Relaxed surfaces of KHC5O4S2 (P21/c)

Miller indices refer to the conventional cell with roughly a = 8.8 Å, b = 4.0 Å, c = 24.0 Å, beta = 108.6°. A slab's termination, or an adsorbate's site, needn't be the most stable one. Unless it was free, the lattice is the bulk crystal's, which may come from another functional.

A (011) slab (60 C, 12 H, 12 K, 48 O and 24 S atoms), relaxed in r2SCAN with the first 88 atoms held:
156
Lattice="8.8541 0 0 1.4268 22.9687 0 0 0 30.7235" pbc="T T F"
S 7.801 12.46 12.288
K 8.234 4.072 12.378
O 3.886 18.533 12.413
C 5.803 19.876 12.401
C 7.13 20.163 12.426
S 1.836 13.059 12.458
C 8.802 7.146 12.611
O 9.425 19.736 12.585
C 5.088 18.607 12.743
C 3.148 7.835 12.791
C 8.288 19.316 12.811
O 7.599 6.963 12.896
O 4.284 8.151 13.148
H 3.25 4.341 13.344
C 8.291 13.771 13.329
O 5.716 17.679 13.342
O 2.196 4.095 13.376
O 4.565 4.589 13.431
C 0.662 8.22 13.37
C 1.99 8.497 13.445
C 9.619 14.048 13.404
H 7.031 17.927 13.429
O 8.085 18.174 13.397
O 5.997 14.117 13.626
O 2.682 15.305 13.878
C 1.993 2.952 13.962
C 5.193 3.661 14.03
C 7.133 14.433 13.982
O 0.856 2.532 14.189
C 1.479 15.122 14.162
C 3.151 2.106 14.348
S 8.445 9.209 14.316
C 4.478 2.392 14.373
O 6.395 3.735 14.36
K 2.047 18.196 14.396
S 2.48 9.808 14.486
S 2.661 0.517 14.875
S 5.549 1.137 14.921
K 5.761 6.628 14.868
O 7.336 15.304 14.925
C 0.848 10.255 14.963
H 8.39 15.525 15.04
O 9.705 15.788 15.044
C 5.719 22.902 15.169
C 5.988 21.634 15.554
O 0.576 5.78 15.68
H 1.891 6.043 15.683
O 2.945 6.263 15.798
C 9.433 11.313 15.76
S 4.731 20.43 15.802
S 7.62 21.051 15.849
K 4.52 14.939 15.855
S 7.801 11.759 16.238
K 8.234 3.371 16.328
S 1.836 12.358 16.408
O 3.886 17.832 16.363
C 5.803 19.176 16.351
C 7.13 19.462 16.375
O 9.425 19.035 16.535
C 8.802 6.446 16.561
C 3.148 7.135 16.741
C 5.088 17.906 16.693
O 7.599 6.262 16.846
C 8.288 18.615 16.761
O 4.284 7.451 17.098
O 2.196 3.394 17.326
H 3.25 3.641 17.294
C 0.662 7.52 17.319
C 8.291 13.07 17.279
O 5.716 16.978 17.292
O 8.085 17.473 17.347
O 4.565 3.889 17.381
C 1.99 7.797 17.395
C 9.619 13.347 17.354
H 7.031 17.226 17.379
O 5.997 13.416 17.575
O 2.682 14.605 17.828
C 1.993 2.252 17.912
C 7.133 13.732 17.932
C 5.193 2.96 17.98
O 0.856 1.832 18.138
C 1.479 14.421 18.112
C 3.151 1.405 18.298
C 4.478 1.691 18.323
O 6.395 3.035 18.31
S 8.445 8.509 18.266
K 2.047 17.496 18.346
S 2.48 9.108 18.435
O 0.704 7.21 7.769
H 2.078 7.51 7.792
O 3.095 7.727 7.938
K 8.349 4.974 8.606
C 8.913 7.847 8.656
C 3.249 8.635 8.852
O 7.751 7.579 9.018
O 4.347 9.002 9.257
C 0.73 8.98 9.369
O 2.229 4.795 9.46
H 3.312 5.056 9.452
C 2.047 9.285 9.452
O 4.575 5.289 9.555
C 2.015 3.652 10.03
C 5.21 4.337 10.105
O 0.87 3.227 10.227
S 8.483 9.93 10.325
C 3.162 2.794 10.421
C 4.493 3.073 10.445
O 6.43 4.384 10.375
S 2.504 10.587 10.522
K 5.794 7.417 10.802
S 2.661 1.208 10.938
S 5.561 1.812 10.982
C 0.86 10.985 10.991
C 4.292 0.622 11.246
C 5.984 22.322 11.619
O 0.576 6.479 11.731
H 1.9 6.747 11.729
O 2.946 6.968 11.846
C 9.432 12.023 11.804
S 4.727 21.113 11.823
S 7.621 21.739 11.881
K 4.436 15.686 12.055
K 5.845 5.881 18.668
S 4.087 22.797 18.843
S 5.553 0.454 18.9
C 0.849 9.544 18.92
O 7.335 14.6 18.878
H 8.381 14.821 18.994
O 9.705 15.088 18.992
C 5.724 22.214 19.104
C 5.989 20.945 19.477
C 9.421 10.583 19.732
S 4.72 19.756 19.741
S 7.62 20.36 19.785
K 4.487 14.151 19.922
S 7.777 10.981 20.201
O 3.851 17.183 20.349
C 5.788 18.495 20.278
C 7.119 18.773 20.303
S 1.798 11.637 20.399
O 9.411 18.34 20.497
C 5.071 17.231 20.618
C 8.266 17.915 20.694
O 5.706 16.278 21.168
C 8.234 12.282 21.271
H 6.969 16.512 21.272
O 8.052 16.772 21.263
C 9.551 12.588 21.355
O 5.934 12.565 21.467
O 2.53 13.988 21.705
C 7.032 12.932 21.872
C 1.368 13.721 22.067
K 1.932 16.593 22.118
O 7.186 13.841 22.785
H 8.203 14.057 22.931
O 9.577 14.358 22.955

A (010) slab (60 C, 12 H, 12 K, 48 O and 24 S atoms), relaxed in r2SCAN with the first 90 atoms held:
156
Lattice="8.8541 0 0 1.4268 22.6157 0 0 0 31.3224" pbc="T T F"
C 4.293 0.59 12.352
O 5.997 14.286 12.367
O 2.682 15.501 12.408
K 2.047 18.438 12.413
C 8.802 7.246 12.586
C 3.148 7.956 12.643
C 7.133 14.66 12.663
C 1.479 15.37 12.72
K 8.234 4.178 12.892
O 7.599 7.115 12.898
O 4.284 8.329 12.939
C 5.988 22.025 12.953
C 0.662 8.436 13.144
C 1.99 8.722 13.17
S 7.62 21.502 13.345
O 7.336 15.683 13.439
S 4.731 20.883 13.407
H 8.39 15.92 13.514
O 9.705 16.179 13.471
H 3.25 4.612 13.797
O 4.565 4.872 13.84
O 2.196 4.375 13.872
S 8.445 9.575 13.904
S 2.48 10.194 13.966
C 7.13 20.03 14.141
C 5.803 19.744 14.167
C 0.848 10.717 14.358
K 4.52 15.486 14.419
O 3.886 18.423 14.413
O 9.425 19.637 14.372
C 1.993 3.352 14.648
C 5.193 4.062 14.591
C 5.088 18.554 14.725
C 8.288 19.264 14.668
O 0.856 2.978 14.944
O 6.395 4.193 14.903
K 5.761 7.13 14.898
C 9.433 11.898 14.959
C 3.151 2.586 15.176
C 4.478 2.872 15.15
S 7.801 12.422 15.351
S 1.836 13.041 15.413
O 8.085 18.241 15.445
O 5.716 17.744 15.477
H 7.031 18.004 15.52
O 0.576 6.436 15.845
H 1.891 6.696 15.803
S 5.549 1.733 15.909
O 2.945 6.933 15.877
S 2.661 1.114 15.972
C 8.291 13.894 16.146
C 9.619 14.18 16.172
C 4.293 0.59 16.364
O 5.997 14.286 16.378
O 2.682 15.501 16.419
K 2.047 18.438 16.424
C 8.802 7.246 16.597
C 3.148 7.956 16.654
C 7.133 14.66 16.674
C 1.479 15.37 16.731
K 8.234 4.178 16.904
O 7.599 7.115 16.909
O 4.284 8.329 16.95
C 5.988 22.025 16.964
C 0.662 8.436 17.156
C 1.99 8.722 17.182
S 4.731 20.883 17.419
S 7.62 21.502 17.356
O 7.336 15.683 17.451
H 8.39 15.92 17.525
O 9.705 16.179 17.483
H 3.25 4.612 17.809
O 2.196 4.375 17.883
O 4.565 4.872 17.851
S 8.445 9.575 17.915
S 2.48 10.194 17.978
C 5.803 19.744 18.178
C 7.13 20.03 18.152
C 0.848 10.717 18.37
K 4.52 15.486 18.43
O 3.886 18.423 18.425
O 9.425 19.637 18.384
C 5.193 4.062 18.603
C 1.993 3.352 18.66
C 5.088 18.554 18.737
C 8.288 19.264 18.68
O 6.395 4.193 18.915
K 5.761 7.13 18.91
O 0.856 2.978 18.956
C 9.433 11.898 18.97
H 2.054 6.809 7.717
O 0.677 6.505 7.763
O 3.07 7.037 7.821
C 8.898 7.285 8.54
C 3.233 8.081 8.58
O 4.337 8.49 8.918
K 8.365 4.476 9.016
O 7.741 7.075 8.957
C 0.72 8.519 9.047
C 2.04 8.829 9.072
S 8.481 9.62 9.835
O 2.234 4.413 9.917
H 3.337 4.684 9.879
O 4.573 4.926 9.939
S 2.508 10.289 9.906
C 0.866 10.772 10.305
C 2.014 3.371 10.644
C 5.214 4.059 10.609
K 5.806 7.312 10.733
O 6.437 4.122 10.844
O 0.872 2.964 10.897
C 9.439 11.944 10.911
C 4.491 2.867 11.149
C 3.163 2.589 11.172
S 7.802 12.462 11.284
S 1.843 13.095 11.338
O 0.575 6.43 11.84
H 1.903 6.699 11.787
S 2.664 1.11 11.949
S 5.561 1.711 11.885
O 2.947 6.934 11.866
C 8.292 13.908 12.118
C 9.622 14.194 12.144
C 3.152 2.6 19.204
C 4.482 2.887 19.179
S 7.804 12.418 19.373
S 1.847 13.019 19.437
O 5.716 17.738 19.483
H 7.043 18.007 19.536
O 8.088 18.242 19.457
S 2.661 1.155 20.038
S 5.556 1.787 19.985
C 8.304 13.897 20.15
C 9.632 14.175 20.173
C 4.299 0.636 20.411
O 6.013 14.272 20.426
O 2.723 15.43 20.479
K 2.093 18.62 20.589
C 7.154 14.679 20.679
C 1.5 15.366 20.713
C 6.006 22.08 21.017
O 7.374 15.721 21.405
H 8.478 15.992 21.444
O 9.713 16.234 21.383
S 7.649 21.597 21.416
S 4.767 20.928 21.487
K 4.652 15.784 22.306
C 5.861 19.826 22.275
C 7.181 20.137 22.25
O 4.028 18.383 22.365
O 9.478 19.798 22.405
C 8.373 19.388 22.742
C 5.185 18.593 22.782
O 8.211 18.345 23.501
O 5.817 17.813 23.559
H 7.194 18.117 23.606

A (001) slab (20 C, 4 H, 4 K, 16 O and 8 S atoms), relaxed in r2SCAN:
52
Lattice="4.0114 0 0 0 8.8541 0 0 0 36.611" pbc="T T F"
O 2.751 4.203 7.715
H 2.812 5.249 7.928
O 2.787 6.582 8.255
O 1.82 2.365 8.53
C 2.042 3.581 8.599
K 3.798 0.552 8.677
C 2.037 6.807 9.252
O 1.729 7.945 9.662
C 1.494 4.322 9.761
C 1.484 5.651 10.038
S 0.749 3.258 10.93
S 0.72 6.153 11.514
C 0.301 4.533 12.054
C 3.713 4.279 13.238
S 3.321 2.65 13.772
S 3.265 5.541 14.377
C 2.525 3.149 15.242
C 2.502 4.478 15.521
O 2.293 0.856 15.644
C 1.997 1.994 16.013
C 1.942 5.197 16.708
O 2.257 6.4 16.835
K 0.244 8.233 16.837
O 1.22 2.201 17.035
H 1.144 3.254 17.266
O 1.187 4.574 17.517
O 3.193 0.567 19.094
H 3.15 1.887 19.345
O 3.226 2.94 19.576
K 2.25 5.761 19.774
O 0.251 7.595 19.776
C 3.948 8.797 19.903
C 4.003 3.146 20.598
O 0.287 4.284 20.967
C 0.496 0.663 21.09
C 0.52 1.992 21.369
S 1.259 8.453 22.234
S 1.316 2.491 22.839
C 1.707 0.862 23.373
C 2.307 0.608 24.557
S 2.725 7.842 25.097
S 2.754 1.882 25.681
C 3.49 8.343 26.573
C 3.5 0.818 26.85
O 3.734 6.049 26.949
C 0.031 7.188 27.359
K 1.792 4.589 27.934
C 0.037 1.559 28.012
O 3.825 2.776 28.081
O 0.781 7.413 28.356
H 0.806 8.745 28.683
O 0.746 0.938 28.896

A (100) slab (40 C, 8 H, 8 K, 32 O and 16 S atoms), relaxed in r2SCAN:
104
Lattice="4.0114 0 0 0 23.8041 0 0 0 30.9561" pbc="T T F"
O 2.108 1.881 8.093
O 3.909 13.783 8.093
K 1.193 4.47 8.216
K 0.812 16.372 8.216
O 3.273 6.287 8.888
O 2.744 18.189 8.888
C 2.422 2.093 9.268
C 3.595 13.995 9.268
O 3.151 3.084 9.647
S 0.887 11.662 9.641
O 2.866 14.987 9.647
S 1.118 23.564 9.641
S 2.332 8.728 9.944
S 3.686 20.63 9.944
C 3.675 6.398 10.054
C 2.342 18.3 10.054
C 1.847 1.183 10.314
C 0.158 13.085 10.314
O 0.513 5.571 10.572
O 1.492 17.473 10.572
C 3.191 7.535 10.876
C 2.826 19.437 10.876
H 3.104 3.276 10.971
H 2.913 15.178 10.971
C 1.41 10.998 11.181
C 0.596 22.9 11.181
C 2.016 9.797 11.304
C 4.001 21.699 11.304
C 1.731 1.366 11.657
H 0.651 5.733 11.686
C 0.274 13.268 11.657
H 1.354 17.635 11.686
O 2.939 3.415 12.035
O 3.079 15.318 12.035
C 3.309 7.745 12.215
C 2.709 19.647 12.215
C 2.163 2.49 12.519
C 3.854 14.392 12.519
S 0.894 0.134 12.565
S 1.112 12.037 12.565
O 0.69 5.928 12.926
S 2.571 9.182 12.856
O 1.316 17.83 12.926
S 3.446 21.084 12.856
C 3.955 6.906 13.27
C 2.062 18.808 13.27
O 1.789 2.512 13.695
O 0.217 14.414 13.695
O 3.735 7.21 14.457
O 2.282 19.112 14.457
K 3.796 4.07 14.766
K 2.221 15.972 14.766
K 1.791 7.832 16.19
K 0.215 19.734 16.19
O 1.729 4.692 16.499
O 0.276 16.594 16.499
O 3.794 9.39 17.262
O 2.223 21.292 17.262
C 1.949 4.996 17.687
C 0.057 16.898 17.687
O 2.695 5.974 18.03
O 3.322 17.876 18.03
S 0.566 2.72 18.1
S 1.44 14.622 18.1
C 0.158 9.412 18.438
S 2.899 11.768 18.391
C 1.848 21.315 18.438
S 3.118 23.67 18.391
C 1.303 4.157 18.742
C 0.703 16.059 18.742
O 0.933 8.487 18.921
O 1.073 20.389 18.921
H 2.657 6.169 19.271
C 3.737 10.536 19.299
H 3.36 18.071 19.271
C 2.28 22.438 19.299
C 0.011 2.105 19.652
C 1.995 14.007 19.652
C 3.416 0.904 19.775
C 2.601 12.806 19.775
H 1.098 8.626 19.985
H 0.907 20.528 19.985
C 1.185 4.367 20.08
C 0.82 16.269 20.08
O 2.519 6.331 20.384
O 3.498 18.233 20.384
C 3.853 10.719 20.642
C 2.164 22.621 20.642
C 1.669 5.504 20.902
C 0.336 17.406 20.902
S 0.326 3.174 21.012
S 1.68 15.076 21.012
S 2.893 0.241 21.315
O 1.145 8.818 21.309
S 3.124 12.143 21.315
O 0.861 20.72 21.309
C 0.416 9.809 21.689
C 1.589 21.711 21.689
O 1.267 5.615 22.068
O 0.739 17.517 22.068
K 3.199 7.432 22.741
K 2.818 19.334 22.741
O 0.103 10.021 22.863
O 1.903 21.923 22.863
